Relaxed surfaces of BaSiAgNaTe4 (I-4)

Miller indices refer to the conventional cell with roughly a = 7.8 Å, c = 9.0 Å. A slab's termination, or an adsorbate's site, needn't be the most stable one. Unless it was free, the lattice is the bulk crystal's, which may come from another functional.

A (100) slab (3 Ag, 3 Ba, 3 Na, 3 Si and 12 Te atoms), relaxed in r2SCAN with the first 8 atoms held:
24
Lattice="7.832 0 0 0 8.7828 0 0 0 26.7893" pbc="T T F"
Te 2.533 1.397 11.816
Te 5.495 7.385 12.012
Si 3.916 0 13.395
Na 0 2.196 13.395
Ba 3.916 4.391 13.395
Ag 0 6.587 13.395
Te 2.337 7.385 14.778
Te 5.299 1.397 14.973
Te 6.841 6.087 7.771
Te 1.565 2.891 7.951
Si 0.106 4.463 9.295
Na 4.271 5.734 9.389
Ag 3.709 2.674 9.59
Ba 0.076 8.781 9.684
Te 6.197 3.081 10.632
Te 1.49 5.709 11.032
Te 6.342 5.709 15.757
Te 1.635 3.081 16.157
Ba 7.756 8.781 17.105
Ag 4.123 2.674 17.199
Na 3.561 5.734 17.401
Si 7.726 4.463 17.495
Te 6.267 2.891 18.838
Te 0.991 6.087 19.019

A (121) slab (4 Ag, 4 Ba, 4 Na, 4 Si and 16 Te atoms), relaxed in r2SCAN with the first 13 atoms held:
32
Lattice="7.0679 0 0 -1.1176 11.7145 0 0 0 28.2196" pbc="T T F"
Ba 5.95 6.478 11.967
Te 2.449 7.464 12.339
Te 2.462 11.541 12.306
Te 0.634 3.345 12.663
Ag 5.145 2.137 12.78
Si 3.222 9.51 13.593
Te 5.731 9.627 13.813
Na 2.416 5.169 14.407
Ba 1.611 0.828 15.22
Te 5.178 1.814 15.592
Te 5.19 5.891 15.56
Te 2.245 9.41 15.916
Ag -0.312 8.201 16.034
Na 4.957 5.825 8.182
Te 1.131 1.283 9.016
Te 0.887 5.446 9.009
Te 5.001 8.849 8.97
Ba 4.716 0.335 9.146
Ag 2.776 7.415 9.562
Si 1.645 3.401 10.312
Te 4.172 3.623 10.479
Na -0.189 10.428 10.97
Si 5.899 3.865 16.881
Te 1.346 4.045 16.966
Ba 3.251 6.83 18.323
Na 5.014 0.208 18.367
Ag 2.8 2.48 18.75
Te 1.154 0.325 18.867
Te -0.192 7.842 18.928
Te 5.108 3.782 19.266
Si 1.007 9.876 19.483
Te 3.182 9.686 20.466

A (001) slab (3 Ag, 3 Ba, 3 Na, 3 Si and 12 Te atoms), relaxed in r2SCAN with the first 10 atoms held:
24
Lattice="7.832 0 0 0 7.832 0 0 0 28.9743" pbc="T T F"
Ag 3.916 0 12.291
Na 0 3.916 12.291
Te 5.299 2.337 13.09
Te 2.533 5.495 13.09
Ba 0 0 14.487
Si 3.916 3.916 14.487
Te 2.337 2.533 15.885
Te 5.495 5.299 15.885
Na 3.916 0 16.683
Ag 0 3.916 16.683
Te 6.446 1.655 8.648
Te 1.386 6.177 8.648
Ag 0 3.916 8.833
Si 0 0 9.992
Ba 3.916 3.916 10.247
Te 1.58 1.359 11.445
Te 6.252 6.473 11.445
Te 6.481 1.594 17.577
Te 1.351 6.238 17.577
Ba 3.916 3.916 18.708
Si 0 0 19.091
Na 0 3.916 19.904
Te 1.676 1.397 20.327
Te 6.156 6.435 20.327

A (310) slab (5 Ag, 5 Ba, 5 Na, 5 Si and 20 Te atoms), relaxed in r2SCAN with the first 18 atoms held:
40
Lattice="8.7828 0 0 -4.3914 12.3835 0 0 0 29.5768" pbc="T T F"
Si 0 0 12.312
Ba 4.391 0 12.312
Te -1.397 6.617 12.853
Te -2.994 10.449 13.125
Ag 2.196 3.715 13.55
Na 6.587 3.715 13.55
Te 1.397 9.365 13.975
Te 7.385 0.813 14.247
Si 0 7.43 14.788
Ba 4.391 7.43 14.788
Te 2.994 1.664 15.33
Te 1.397 5.495 15.601
Na -2.196 11.145 16.027
Ag 2.196 11.145 16.027
Te 5.789 4.412 16.452
Te -1.397 8.243 16.723
Ba 0 2.477 17.265
Si 4.391 2.477 17.265
Te 2.651 5.195 7.903
Te 6.039 7.071 8.942
Na 3.194 8.281 9.337
Ag 6.757 1.292 9.498
Si 4.294 5.369 9.727
Ba 0.048 4.947 10.167
Te 2.968 11.311 10.463
Te 5.551 3.312 10.63
Ag -2.704 8.518 11.24
Te 1.434 1.869 11.406
Te 3.029 6.046 11.814
Te 3.016 8.961 17.73
Te 5.878 0.589 18.106
Ag 6.168 6.337 18.34
Na 3.1 6.014 18.589
Te 2.892 3.08 19.174
Te -3.086 11.743 19.201
Ba -0.047 9.875 19.505
Si 4.351 9.639 19.781
Te 5.864 7.766 20.611
Na 7.628 0.4 20.79
Te 2.697 10.012 21.638
